Relaxed structures: CoNi2Se4

Biaxial strain was applied to CoNi2Se4 in the (010) plane. Positive strain is tensile. The atoms and the rest of the lattice relaxed, so that the only stress is the imposed one.

CoNi2Se4 (C2/m), relaxed in r2SCAN (VASP):
{"group": "C2/m", "cell": {"a": 11.88, "b": 3.572, "c": 6.119, "beta": 118.68}, "sites": [["Co", "2a", 0, 0, 0], ["Ni", "4i", 0.236, 0.5, 0.7091], ["Se", "4i", 0.1158, 0, 0.4489], ["Se", "4i", 0.1316, 0.5, 0.9762]]}

CoNi2Se4 (C2/m), relaxed in PBEsol (VASP):
{"group": "C2/m", "cell": {"a": 11.556, "b": 3.583, "c": 6.073, "beta": 119.45}, "sites": [["Co", "2a", 0, 0, 0], ["Ni", "4i", 0.2357, 0.5, 0.7119], ["Se", "4i", 0.1129, 0, 0.4508], ["Se", "4i", 0.1325, 0.5, 0.9784]]}

CoNi2Se4 (C2/m), -0.5% biaxial strain in the (010) plane, relaxed in r2SCAN (VASP):
{"group": "C2/m", "cell": {"a": 11.822, "b": 3.587, "c": 6.088, "beta": 118.68}, "sites": [["Co", "2a", 0, 0, 0], ["Ni", "4i", 0.2358, 0.5, 0.7094], ["Se", "4i", 0.1156, 0, 0.4497], ["Se", "4i", 0.1315, 0.5, 0.9762]]}

CoNi2Se4 (C2/m), -0.5% biaxial strain in the (010) plane, relaxed in PBEsol (VASP):
{"group": "C2/m", "cell": {"a": 11.499, "b": 3.6, "c": 6.043, "beta": 119.45}, "sites": [["Co", "2a", 0, 0, 0], ["Ni", "4i", 0.2355, 0.5, 0.7119], ["Se", "4i", 0.1128, 0, 0.4517], ["Se", "4i", 0.1323, 0.5, 0.9786]]}

CoNi2Se4 (C2/m), +0.5% biaxial strain in the (010) plane, relaxed in r2SCAN (VASP):
{"group": "C2/m", "cell": {"a": 11.94, "b": 3.555, "c": 6.149, "beta": 118.68}, "sites": [["Co", "2a", 0, 0, 0], ["Ni", "4i", 0.2364, 0.5, 0.7089], ["Se", "4i", 0.116, 0, 0.4482], ["Se", "4i", 0.1317, 0.5, 0.9762]]}

CoNi2Se4 (C2/m), +0.5% biaxial strain in the (010) plane, relaxed in PBEsol (VASP):
{"group": "C2/m", "cell": {"a": 11.614, "b": 3.566, "c": 6.103, "beta": 119.45}, "sites": [["Co", "2a", 0, 0, 0], ["Ni", "4i", 0.236, 0.5, 0.7117], ["Se", "4i", 0.113, 0, 0.4499], ["Se", "4i", 0.1327, 0.5, 0.9782]]}

CoNi2Se4 (C2/m), +1% biaxial strain in the (010) plane, relaxed in r2SCAN (VASP):
{"group": "C2/m", "cell": {"a": 12.0, "b": 3.54, "c": 6.18, "beta": 118.68}, "sites": [["Co", "2a", 0, 0, 0], ["Ni", "4i", 0.2365, 0.5, 0.7085], ["Se", "4i", 0.1161, 0, 0.4474], ["Se", "4i", 0.1319, 0.5, 0.9764]]}

CoNi2Se4 (C2/m), +1% biaxial strain in the (010) plane, relaxed in PBEsol (VASP):
{"group": "C2/m", "cell": {"a": 11.672, "b": 3.55, "c": 6.134, "beta": 119.45}, "sites": [["Co", "2a", 0, 0, 0], ["Ni", "4i", 0.2362, 0.5, 0.7116], ["Se", "4i", 0.1131, 0, 0.449], ["Se", "4i", 0.1328, 0.5, 0.978]]}

CoNi2Se4 (C2/m), +1% biaxial strain in the (010) plane, other dimensions held, relaxed in r2SCAN (VASP):
{"group": "C2/m", "cell": {"a": 12.0, "b": 3.572, "c": 6.18, "beta": 118.68}, "sites": [["Co", "2a", 0, 0, 0], ["Ni", "4i", 0.2363, 0.5, 0.7086], ["Se", "4i", 0.1169, 0, 0.4479], ["Se", "4i", 0.1317, 0.5, 0.9765]]}

CoNi2Se4 (C2/m), +1% biaxial strain in the (010) plane, other dimensions held, relaxed in PBEsol (VASP):
{"group": "C2/m", "cell": {"a": 11.672, "b": 3.583, "c": 6.134, "beta": 119.45}, "sites": [["Co", "2a", 0, 0, 0], ["Ni", "4i", 0.2361, 0.5, 0.7118], ["Se", "4i", 0.1139, 0, 0.4498], ["Se", "4i", 0.1326, 0.5, 0.9784]]}
